Relaxed crystal structures

SrAg2As2O7 (C2), relaxed in r2SCAN:
{"group": "C2", "cell": {"a": 8.893, "b": 5.693, "c": 7.576, "beta": 112.42}, "sites": [["Sr", "2a", 0, 0, 0], ["As", "4c", 0.4004, -0.0089, 0.2748], ["Ag", "4c", 0.815, 0.9879, 0.4237], ["O", "2b", 0.5, 0.1408, 0.5], ["O", "4c", 0.2398, 0.8556, 0.297], ["O", "4c", 0.338, 0.2151, 0.1238], ["O", "4c", 0.5373, 0.8038, 0.2565]]}

Cs2Sr(TeO4)(TeO3) (P3m1), relaxed in r2SCAN:
{"group": "P3m1", "cell": {"a": 6.328, "c": 8.287}, "sites": [["Cs", "1a", 0, 0, 0], ["Cs", "1b", "1/3", "2/3", 0.3353], ["Sr", "1a", 0, 0, 0.5028], ["Te", "1b", "1/3", "2/3", 0.7686], ["Te", "1c", "2/3", "1/3", 0.2191], ["O", "1b", "1/3", "2/3", 0.9879], ["O", "3d", 0.1773, 0.8227, 0.6937], ["O", "3d", 0.8198, 0.1802, 0.316]]}

SrAg2As2O7 (P1), relaxed in r2SCAN:
{"group": "P1", "cell": {"a": 5.68, "b": 5.254, "c": 6.645, "alpha": 107.21, "beta": 105.26, "gamma": 66.98}, "sites": [["Ag", "1a", 0, 0, 0.98], ["Sr", "1a", 0.7195, 0.8015, 0.3478], ["Ag", "1a", 0.2376, 0.2273, 0.7547], ["As", "1a", 0.3302, 0.4132, 0.2846], ["As", "1a", 0.6075, 0.5622, 0.743], ["O", "1a", 0.3388, 0.6702, 0.5344], ["O", "1a", 0.2637, 0.1543, 0.3314], ["O", "1a", 0.8577, 0.6011, 0.6807], ["O", "1a", 0.078, 0.5998, 0.1305], ["O", "1a", 0.4887, 0.7953, 0.9547], ["O", "1a", 0.63, 0.3147, 0.2348], ["O", "1a", 0.6591, 0.2178, 0.7241]]}

SrAg2As2O7 (P1), relaxed in r2SCAN:
{"group": "P1", "cell": {"a": 5.653, "b": 5.345, "c": 7.664, "alpha": 110.27, "beta": 111.42, "gamma": 57.69}, "sites": [["Sr", "1a", 0, 0, 0], ["Ag", "1a", 0.8295, 0.7257, 0.4482], ["Ag", "1a", 0.2208, 0.2017, 0.593], ["As", "1a", 0.4041, 0.3537, 0.2642], ["As", "1a", 0.5899, 0.5437, 0.711], ["O", "1a", 0.3296, 0.6046, 0.4865], ["O", "1a", 0.3978, 0.0526, 0.2853], ["O", "1a", 0.1149, 0.5232, 0.1017], ["O", "1a", 0.7221, 0.2969, 0.2595], ["O", "1a", 0.409, 0.5651, 0.8489], ["O", "1a", 0.872, 0.1989, 0.6834], ["O", "1a", 0.6633, 0.8264, 0.7531]]}

Tl2SrAs2O7 (C2), relaxed in r2SCAN:
{"group": "C2", "cell": {"a": 10.485, "b": 6.093, "c": 7.183, "beta": 114.26}, "sites": [["Sr", "2a", 0, 0, 0], ["As", "4c", 0.3923, 1.0003, 0.2662], ["Tl", "4c", 0.7562, 1.0113, 0.3162], ["O", "2b", 0.5, 0.1316, 0.5], ["O", "4c", 0.2404, 0.9586, 0.287], ["O", "4c", 0.3797, 0.1941, 0.0958], ["O", "4c", 0.4701, 0.7682, 0.2451]]}

SrZn2O(TeO3)2 (R32), relaxed in r2SCAN:
{"group": "R32", "cell": {"a": 5.426, "c": 25.017}, "sites": [["Sr", "3a", 0, 0, 0], ["Zn", "6c", 0, 0, 0.4266], ["Te", "6c", 0, 0, 0.2315], ["O", "3b", 0, 0, 0.5], ["O", "18f", 0.0271, 0.3795, 0.9364]]}

SrZn2O(TeO3)2 (C2), relaxed in r2SCAN:
{"group": "C2", "cell": {"a": 9.609, "b": 5.296, "c": 8.064, "beta": 113.05}, "sites": [["Sr", "2a", 0, 0, 0], ["Zn", "4c", 0.0472, 0.5112, 0.7256], ["Te", "4c", 0.2045, 0.9647, 0.6551], ["O", "2b", 0, 0.7032, 0.5], ["O", "4c", 0.073, 0.1481, 0.7349], ["O", "4c", 0.1071, 0.6174, 0.1885], ["O", "4c", 0.2394, 0.6974, 0.8214]]}

SrCd2Te2O7 (C2), relaxed in r2SCAN:
{"group": "C2", "cell": {"a": 10.042, "b": 5.76, "c": 7.198, "beta": 115.98}, "sites": [["Sr", "2a", 0, 0, 0], ["Cd", "4c", 0.0771, 0.511, 0.8153], ["Te", "4c", 0.1907, 0.9702, 0.6362], ["O", "2b", 0, 0.7397, 0.5], ["O", "4c", 0.0677, 0.1416, 0.7254], ["O", "4c", 0.1311, 0.6418, 0.1699], ["O", "4c", 0.2618, 0.7352, 0.8424]]}

SrZn2O(TeO3)2 (C2), relaxed in r2SCAN:
{"group": "C2", "cell": {"a": 9.212, "b": 5.529, "c": 8.9, "beta": 116.12}, "sites": [["Sr", "2a", 0, 0, 0], ["Zn", "4c", 0.0637, 0.5037, 0.7148], ["Te", "4c", 0.2012, 0.0187, 0.6799], ["O", "2b", 0, 0.3699, 0.5], ["O", "4c", 0.1341, 0.177, 0.8246], ["O", "4c", 0.2522, 0.7219, 0.7992], ["O", "4c", 0.9085, 0.6604, 0.7771]]}

Tl2SrAs2O7 (R-3m), relaxed in r2SCAN:
{"group": "R-3m", "cell": {"a": 6.238, "c": 21.579}, "sites": [["Sr", "3a", 0, 0, 0], ["As", "6c", 0, 0, 0.4197], ["Tl", "6c", 0, 0, 0.26], ["O", "3b", 0, 0, 0.5], ["O", "18h", 0.1856, 0.8144, 0.0643]]}
